Relaxed structures from a DFT study of SiMe3(NEt2) adsorbed on hydroxylated anatase TiO2(001), with 4.7 terminal OH per nm²

They can include metastable forms and reference structures, such as a clean host or a free molecule. Learned potentials proposed many of the starting structures, and made any amorphous part.

A slab (C7H31NO78SiTi36), relaxed in r2SCAN+rVV10 with the first 63 atoms held:
154
Lattice="11.3252 0 0 0 11.3252 0 0 0 33" pbc="T T F"
H 8.209 0.358 5
H 1.219 0.565 5.51
H 5.074 3.08 5.616
O 7.602 0.597 5.709
H 11.316 2.146 5.725
O 0.296 0.587 5.818
O 3.492 0.589 5.821
H 3.692 1.567 5.768
H 7.426 2.144 5.76
O 11.254 3.138 5.788
O 4.137 3.077 5.883
O 7.269 3.125 5.881
O 0.017 5.879 6.621
O 3.733 5.895 6.627
O 7.56 5.909 6.598
O 11.28 9.149 6.622
O 3.805 9.166 6.598
O 7.571 9.197 6.658
Ti 11.31 4.165 7.205
Ti 3.755 10.856 7.22
Ti 7.536 10.867 7.233
Ti 3.772 4.221 7.28
Ti 7.527 4.213 7.252
Ti 11.322 10.812 7.269
Ti -0.001 7.499 7.414
Ti 3.772 7.538 7.405
Ti 7.549 7.511 7.417
O 9.453 11.131 7.65
O 5.666 11.151 7.643
O 1.909 3.917 7.657
O 9.411 4.004 7.693
O 5.644 4.198 7.778
O 5.663 7.532 7.775
O 9.434 7.519 7.785
O 1.884 7.566 7.78
O 1.871 10.9 7.752
O 3.765 3.738 9.233
O 7.541 3.722 9.218
O 11.323 3.737 9.187
O 7.551 11.246 9.197
O 11.315 11.25 9.237
O 3.781 11.277 9.204
O 3.774 7.502 9.328
O 7.546 7.479 9.333
O 11.324 7.494 9.337
Ti 1.874 3.714 9.639
Ti 9.431 3.734 9.633
Ti 5.655 11.305 9.639
Ti 9.438 11.298 9.65
Ti 5.659 3.75 9.663
Ti 1.887 7.501 9.727
Ti 5.658 7.518 9.728
Ti 9.437 7.51 9.728
Ti 1.89 11.271 9.658
O 1.877 1.839 10.058
O 5.665 1.846 10.059
O 9.434 1.844 10.06
O 1.883 5.615 10.093
O 5.657 5.631 10.125
O 9.435 5.617 10.103
O 1.894 9.389 10.119
O 5.66 9.404 10.093
O 9.427 9.398 10.096
O 5.642 11.286 11.603
O 9.438 11.295 11.636
O 1.873 3.721 11.671
O 5.665 3.722 11.694
O 9.427 3.723 11.678
O 1.883 7.512 11.672
O 5.659 7.517 11.7
O 9.43 7.508 11.689
O 1.888 11.296 11.656
Ti 1.887 9.414 12.039
Ti 5.656 9.408 12.032
Ti 9.429 9.413 12.031
Ti 5.653 1.827 12.078
Ti 1.886 1.861 12.104
Ti 9.427 1.863 12.096
Ti 1.88 5.612 12.096
Ti 5.667 5.588 12.126
Ti 9.431 5.598 12.127
O 3.77 9.411 12.44
O 7.543 9.415 12.425
O 11.322 9.394 12.428
O 3.762 1.847 12.534
O 7.548 1.813 12.505
O 11.316 1.814 12.545
O 3.776 5.618 12.53
O 11.322 5.592 12.537
O 7.539 5.619 12.576
O 5.667 1.411 13.969
O 1.894 6.028 13.989
O 1.88 9.431 13.993
O 9.433 9.427 13.975
O 5.659 9.475 13.984
O 1.883 1.715 14.095
O 9.407 1.698 14.087
O 5.629 5.781 14.118
O 9.451 5.847 14.071
Ti 7.545 9.403 14.349
Ti 11.323 9.412 14.341
Ti 3.773 9.435 14.361
Ti 0.002 1.444 14.508
Ti 3.79 1.422 14.512
Ti 7.537 1.381 14.475
Ti 0.008 6.082 14.506
Ti 3.769 6.099 14.484
Ti 7.555 6.049 14.562
O 3.804 7.779 15.12
O 7.525 7.769 15.119
O 11.294 7.784 15.117
O 11.284 11.105 15.093
O 7.594 11.049 15.152
O 3.734 11.065 15.167
O 4.108 2.516 15.877
O 7.169 2.512 15.877
O 0.257 5.043 15.921
O 3.407 4.982 15.911
O 11.265 2.51 16.015
H 3.864 3.485 15.962
H 0.101 4.06 16.025
O 7.611 5.055 16.008
H 6.222 2.525 16.116
H 7.539 4.065 16.056
H 2.467 4.978 16.166
H 10.725 2.198 16.756
H 9.511 9.211 16.782
H 1.763 9.922 16.84
H 9.459 0.779 17.126
H 0.52 8.762 17.288
H 1.743 1.382 17.491
H 3.062 0.239 17.732
C 1.273 9.435 17.701
H 2.723 7.84 17.769
C 9.366 9.107 17.86
H 8.29 9.161 18.045
H 9.697 8.104 18.139
C 9.5 0.783 18.22
C 2.339 0.871 18.25
C 2.311 8.597 18.44
N 0.595 10.423 18.519
H 8.477 0.943 18.57
H 10.093 1.634 18.573
H 2.903 1.624 18.805
H 3.143 9.205 18.8
Si 10.219 10.47 18.808
C 1.452 0.067 19.192
H 1.862 8.094 19.299
H 0.809 0.756 19.75
H 2.079 10.898 19.948
C 9.843 10.31 20.635
H 8.769 10.384 20.824
H 10.186 9.347 21.02
H 10.331 11.092 21.222

A slab (C7H31NO78SiTi36), relaxed in r2SCAN+rVV10 with the first 63 atoms held:
154
Lattice="11.3252 0 0 0 11.3252 0 0 0 33" pbc="T T F"
H 8.209 0.358 5
H 1.219 0.565 5.51
H 5.074 3.08 5.616
O 7.602 0.597 5.709
H 11.316 2.146 5.725
O 0.296 0.587 5.818
O 3.492 0.589 5.821
H 3.692 1.567 5.768
H 7.426 2.144 5.76
O 11.254 3.138 5.788
O 4.137 3.077 5.883
O 7.269 3.125 5.881
O 0.017 5.879 6.621
O 3.733 5.895 6.627
O 7.56 5.909 6.598
O 11.28 9.149 6.622
O 3.805 9.166 6.598
O 7.571 9.197 6.658
Ti 11.31 4.165 7.205
Ti 3.755 10.856 7.22
Ti 7.536 10.867 7.233
Ti 3.772 4.221 7.28
Ti 7.527 4.213 7.252
Ti 11.322 10.812 7.269
Ti -0.001 7.499 7.414
Ti 3.772 7.538 7.405
Ti 7.549 7.511 7.417
O 9.453 11.131 7.65
O 5.666 11.151 7.643
O 1.909 3.917 7.657
O 9.411 4.004 7.693
O 5.644 4.198 7.778
O 5.663 7.532 7.775
O 9.434 7.519 7.785
O 1.884 7.566 7.78
O 1.871 10.9 7.752
O 3.765 3.738 9.233
O 7.541 3.722 9.218
O 11.323 3.737 9.187
O 7.551 11.246 9.197
O 11.315 11.25 9.237
O 3.781 11.277 9.204
O 3.774 7.502 9.328
O 7.546 7.479 9.333
O 11.324 7.494 9.337
Ti 1.874 3.714 9.639
Ti 9.431 3.734 9.633
Ti 5.655 11.305 9.639
Ti 9.438 11.298 9.65
Ti 5.659 3.75 9.663
Ti 1.887 7.501 9.727
Ti 5.658 7.518 9.728
Ti 9.437 7.51 9.728
Ti 1.89 11.271 9.658
O 1.877 1.839 10.058
O 5.665 1.846 10.059
O 9.434 1.844 10.06
O 1.883 5.615 10.093
O 5.657 5.631 10.125
O 9.435 5.617 10.103
O 1.894 9.389 10.119
O 5.66 9.404 10.093
O 9.427 9.398 10.096
O 5.642 11.287 11.604
O 9.44 11.295 11.637
O 1.87 3.721 11.67
O 5.662 3.721 11.692
O 9.435 3.723 11.677
O 1.887 7.512 11.674
O 5.663 7.518 11.701
O 9.425 7.509 11.688
O 1.887 11.294 11.658
Ti 1.887 9.413 12.043
Ti 5.654 9.408 12.031
Ti 9.43 9.413 12.03
Ti 5.651 1.827 12.08
Ti 1.884 1.862 12.104
Ti 9.433 1.864 12.096
Ti 1.881 5.611 12.096
Ti 5.667 5.586 12.124
Ti 9.433 5.599 12.124
O 3.77 9.412 12.443
O 7.543 9.422 12.426
O 11.321 9.387 12.428
O 3.76 1.846 12.533
O 7.551 1.817 12.503
O 11.317 1.806 12.546
O 3.778 5.62 12.526
O 11.322 5.6 12.535
O 7.541 5.612 12.57
O 5.666 1.422 13.969
O 1.895 6.001 13.996
O 1.879 9.421 13.997
O 9.433 9.417 13.975
O 5.659 9.48 13.981
O 1.879 1.732 14.098
O 9.415 1.713 14.09
O 5.632 5.765 14.116
O 9.452 5.846 14.068
Ti 7.543 9.411 14.345
Ti 11.317 9.399 14.342
Ti 3.775 9.434 14.365
Ti 0.006 1.44 14.517
Ti 3.788 1.426 14.514
Ti 7.542 1.397 14.468
Ti 0.01 6.074 14.508
Ti 3.772 6.089 14.483
Ti 7.556 6.041 14.554
O 3.803 7.769 15.107
O 7.525 7.76 15.095
O 11.312 7.777 15.128
O 7.608 11.063 15.127
O 11.3 11.096 15.093
O 3.716 11.071 15.155
O 4.106 2.504 15.893
O 7.162 2.526 15.872
O 0.23 5.025 15.918
O 3.43 4.974 15.917
O 11.266 2.476 16.049
H 3.875 3.477 15.973
H 0.083 4.044 16.039
O 7.619 5.073 16.022
H 6.212 2.541 16.102
H 7.541 4.084 16.075
H 2.497 4.976 16.194
H 5.944 8.861 16.706
H 10.706 2.164 16.773
H 9.962 9.471 16.999
H 9.582 0.352 17.14
H 8.88 8.105 17.145
H 5.872 10.553 17.246
C 5.789 9.513 17.57
H 11.201 7.461 17.745
C 9.492 8.794 17.733
H 8.073 0.881 17.879
H 4.761 9.346 17.909
C 9.114 0.632 18.089
H 7.31 6.698 18.264
H 9.602 1.529 18.488
C 10.574 7.999 18.458
N 8.635 9.563 18.625
Si 7.002 9.08 18.942
C 6.943 7.224 19.149
H 10.113 7.273 19.13
H 11.217 8.65 19.054
C 9.218 10.807 19.094
H 5.912 6.897 19.308
H 10.272 10.642 19.345
H 7.535 6.895 20.006
H 8.73 11.105 20.025
H 6.34 11.024 20.368
C 6.429 9.943 20.499
H 5.438 9.571 20.773
H 7.098 9.757 21.341

A slab (C7H31NO78SiTi36), relaxed in r2SCAN+rVV10 with the first 63 atoms held:
154
Lattice="11.3252 0 0 0 11.3252 0 0 0 33" pbc="T T F"
H 8.209 0.358 5
H 1.219 0.565 5.51
H 5.074 3.08 5.616
O 7.602 0.597 5.709
H 11.316 2.146 5.725
O 0.296 0.587 5.818
O 3.492 0.589 5.821
H 3.692 1.567 5.768
H 7.426 2.144 5.76
O 11.254 3.138 5.788
O 4.137 3.077 5.883
O 7.269 3.125 5.881
O 0.017 5.879 6.621
O 3.733 5.895 6.627
O 7.56 5.909 6.598
O 11.28 9.149 6.622
O 3.805 9.166 6.598
O 7.571 9.197 6.658
Ti 11.31 4.165 7.205
Ti 3.755 10.856 7.22
Ti 7.536 10.867 7.233
Ti 3.772 4.221 7.28
Ti 7.527 4.213 7.252
Ti 11.322 10.812 7.269
Ti -0.001 7.499 7.414
Ti 3.772 7.538 7.405
Ti 7.549 7.511 7.417
O 9.453 11.131 7.65
O 5.666 11.151 7.643
O 1.909 3.917 7.657
O 9.411 4.004 7.693
O 5.644 4.198 7.778
O 5.663 7.532 7.775
O 9.434 7.519 7.785
O 1.884 7.566 7.78
O 1.871 10.9 7.752
O 3.765 3.738 9.233
O 7.541 3.722 9.218
O 11.323 3.737 9.187
O 7.551 11.246 9.197
O 11.315 11.25 9.237
O 3.781 11.277 9.204
O 3.774 7.502 9.328
O 7.546 7.479 9.333
O 11.324 7.494 9.337
Ti 1.874 3.714 9.639
Ti 9.431 3.734 9.633
Ti 5.655 11.305 9.639
Ti 9.438 11.298 9.65
Ti 5.659 3.75 9.663
Ti 1.887 7.501 9.727
Ti 5.658 7.518 9.728
Ti 9.437 7.51 9.728
Ti 1.89 11.271 9.658
O 1.877 1.839 10.058
O 5.665 1.846 10.059
O 9.434 1.844 10.06
O 1.883 5.615 10.093
O 5.657 5.631 10.125
O 9.435 5.617 10.103
O 1.894 9.389 10.119
O 5.66 9.404 10.093
O 9.427 9.398 10.096
O 5.643 11.283 11.596
O 9.444 11.298 11.637
O 1.877 3.727 11.675
O 5.668 3.726 11.693
O 9.415 3.729 11.681
O 1.873 7.513 11.671
O 5.659 7.517 11.699
O 9.433 7.509 11.688
O 1.881 11.294 11.653
Ti 1.874 9.413 12.043
Ti 5.654 9.409 12.03
Ti 9.44 9.415 12.033
Ti 5.651 1.825 12.067
Ti 1.871 1.854 12.112
Ti 9.449 1.861 12.106
Ti 1.872 5.608 12.092
Ti 5.664 5.587 12.121
Ti 9.427 5.597 12.124
O 3.767 9.424 12.438
O 7.545 9.43 12.423
O 11.32 9.423 12.442
O 7.544 1.825 12.506
O 3.773 1.863 12.525
O 3.775 5.632 12.529
O 11.314 5.608 12.541
O 11.315 1.864 12.551
O 7.535 5.635 12.581
O 5.663 1.326 13.943
O 1.888 6.022 13.992
O 1.88 9.373 13.999
O 5.659 9.426 13.981
O 9.43 9.376 13.979
O 1.911 1.591 14.063
O 9.392 1.619 14.084
O 5.627 5.752 14.127
O 9.443 5.842 14.082
Ti 7.545 9.379 14.341
Ti 7.529 1.339 14.443
Ti 3.768 9.399 14.356
Ti 11.318 9.397 14.378
Ti 3.791 1.363 14.481
Ti 0.003 6.081 14.51
Ti 3.766 6.077 14.477
Ti 0.004 1.407 14.562
Ti 7.55 6.041 14.562
O 3.814 7.746 15.134
O 7.524 7.745 15.143
O 11.298 7.759 15.185
O 3.741 11.016 15.18
O 7.587 11.01 15.156
O 11.301 11.008 15.202
O 4.131 2.482 15.842
O 7.098 2.489 15.833
O 0.01 2.463 15.91
H 3.863 3.448 15.9
H 0.139 3.944 15.85
O 3.372 4.928 15.889
O 0.251 4.961 15.881
H 6.129 2.506 15.984
H 7.443 4.046 15.98
H 2.41 4.896 16.044
O 7.586 5.03 16.021
H 9.65 0.364 16.941
H 8.756 2.967 17.343
H 10.924 2.436 17.408
H 2.159 2.717 17.579
H 9.72 4.373 17.714
C 9.224 0.449 17.941
H 8.245 0.92 17.863
C 9.331 3.446 18.133
H 0.539 5.425 18.105
H 9.077 10.76 18.318
N 10.519 2.564 18.396
C 2.101 2.546 18.656
H 2.149 1.467 18.813
C 10.158 1.189 18.876
H 11.1 0.643 18.972
H 7.651 4.373 19.031
H 2.996 2.983 19.105
C 0.519 5.147 19.161
C 8.457 3.706 19.339
Si 0.577 3.309 19.378
H 1.402 5.58 19.64
H 10.963 5.599 19.62
H 8.001 2.792 19.723
H 9.73 1.283 19.876
H 9.001 4.191 20.152
C 0.336 2.83 21.164
H 0.431 1.755 21.327
H 10.697 3.152 21.561
H 1.113 3.318 21.758

A slab (C7H31NO78SiTi36), relaxed in r2SCAN+rVV10 with the first 63 atoms held:
154
Lattice="11.3252 0 0 0 11.3252 0 0 0 33" pbc="T T F"
H 8.209 0.358 5
H 1.219 0.565 5.51
H 5.074 3.08 5.616
O 7.602 0.597 5.709
H 11.316 2.146 5.725
O 0.296 0.587 5.818
O 3.492 0.589 5.821
H 3.692 1.567 5.768
H 7.426 2.144 5.76
O 11.254 3.138 5.788
O 4.137 3.077 5.883
O 7.269 3.125 5.881
O 0.017 5.879 6.621
O 3.733 5.895 6.627
O 7.56 5.909 6.598
O 11.28 9.149 6.622
O 3.805 9.166 6.598
O 7.571 9.197 6.658
Ti 11.31 4.165 7.205
Ti 3.755 10.856 7.22
Ti 7.536 10.867 7.233
Ti 3.772 4.221 7.28
Ti 7.527 4.213 7.252
Ti 11.322 10.812 7.269
Ti -0.001 7.499 7.414
Ti 3.772 7.538 7.405
Ti 7.549 7.511 7.417
O 9.453 11.131 7.65
O 5.666 11.151 7.643
O 1.909 3.917 7.657
O 9.411 4.004 7.693
O 5.644 4.198 7.778
O 5.663 7.532 7.775
O 9.434 7.519 7.785
O 1.884 7.566 7.78
O 1.871 10.9 7.752
O 3.765 3.738 9.233
O 7.541 3.722 9.218
O 11.323 3.737 9.187
O 7.551 11.246 9.197
O 11.315 11.25 9.237
O 3.781 11.277 9.204
O 3.774 7.502 9.328
O 7.546 7.479 9.333
O 11.324 7.494 9.337
Ti 1.874 3.714 9.639
Ti 9.431 3.734 9.633
Ti 5.655 11.305 9.639
Ti 9.438 11.298 9.65
Ti 5.659 3.75 9.663
Ti 1.887 7.501 9.727
Ti 5.658 7.518 9.728
Ti 9.437 7.51 9.728
Ti 1.89 11.271 9.658
O 1.877 1.839 10.058
O 5.665 1.846 10.059
O 9.434 1.844 10.06
O 1.883 5.615 10.093
O 5.657 5.631 10.125
O 9.435 5.617 10.103
O 1.894 9.389 10.119
O 5.66 9.404 10.093
O 9.427 9.398 10.096
O 5.643 11.284 11.603
O 9.442 11.295 11.634
O 1.884 3.726 11.675
O 5.672 3.727 11.692
O 9.414 3.728 11.681
O 1.874 7.514 11.668
O 5.663 7.516 11.698
O 9.442 7.508 11.689
O 1.886 11.293 11.652
Ti 1.877 9.413 12.043
Ti 5.657 9.41 12.03
Ti 9.443 9.414 12.032
Ti 5.65 1.829 12.073
Ti 1.875 1.855 12.112
Ti 9.442 1.859 12.099
Ti 1.877 5.61 12.09
Ti 5.669 5.589 12.122
Ti 9.438 5.596 12.126
O 3.769 9.415 12.437
O 7.548 9.422 12.422
O 11.323 9.426 12.441
O 7.54 1.819 12.506
O 3.773 1.859 12.531
O 11.313 1.863 12.541
O 3.78 5.628 12.528
O 11.322 5.599 12.543
O 7.543 5.634 12.583
O 5.665 1.382 13.97
O 1.895 6.054 13.981
O 1.884 9.379 13.999
O 5.663 9.431 13.98
O 9.432 9.386 13.98
O 1.905 1.596 14.063
O 9.388 1.596 14.068
O 5.633 5.757 14.125
O 9.456 5.842 14.085
Ti 7.548 9.373 14.34
Ti 3.771 9.399 14.356
Ti 11.321 9.405 14.377
Ti 7.534 1.334 14.45
Ti 3.786 1.37 14.496
Ti 11.323 1.412 14.542
Ti 0.017 6.09 14.516
Ti 3.77 6.081 14.475
Ti 7.559 6.036 14.558
O 7.53 7.742 15.142
O 3.823 7.751 15.138
O 11.299 7.77 15.187
O 3.747 11.019 15.178
O 7.581 11.007 15.159
O 11.306 11.014 15.204
H 0.152 3.969 15.85
O 4.062 2.456 15.895
O 7.172 2.465 15.886
O 11.277 2.496 15.865
H 3.822 3.429 15.931
O 3.357 4.925 15.867
O 0.308 4.98 15.886
H 7.482 4.022 15.978
H 2.391 4.904 16.012
O 7.601 5.01 16.005
H 6.212 2.477 16.069
H 9.825 0.014 17.056
H 10.601 2.347 17.262
H 2.155 1.396 17.412
H 0.943 0.143 17.627
H 9.019 3.953 17.627
H 8.332 1.845 17.967
H 10.625 4.499 18.042
C 9.505 0.053 18.098
C 1.554 0.872 18.158
H 1.62 4.133 18.228
H 8.599 10.777 18.186
N 10.307 2.437 18.289
C 9.81 3.857 18.372
C 9.187 1.468 18.533
H 10.277 10.913 18.713
H 2.242 0.326 18.811
Si 0.59 2.097 19.162
C 1.51 3.708 19.229
H 8.938 1.504 19.595
H 2.519 3.509 19.602
C 9.304 4.266 19.739
H 8.974 5.304 19.682
H 1.056 4.462 19.872
H 8.449 3.671 20.061
H 10.079 4.205 20.504
H 10.987 0.493 20.831
C 0.164 1.462 20.862
H 1.092 1.327 21.424
H 10.86 2.152 21.427
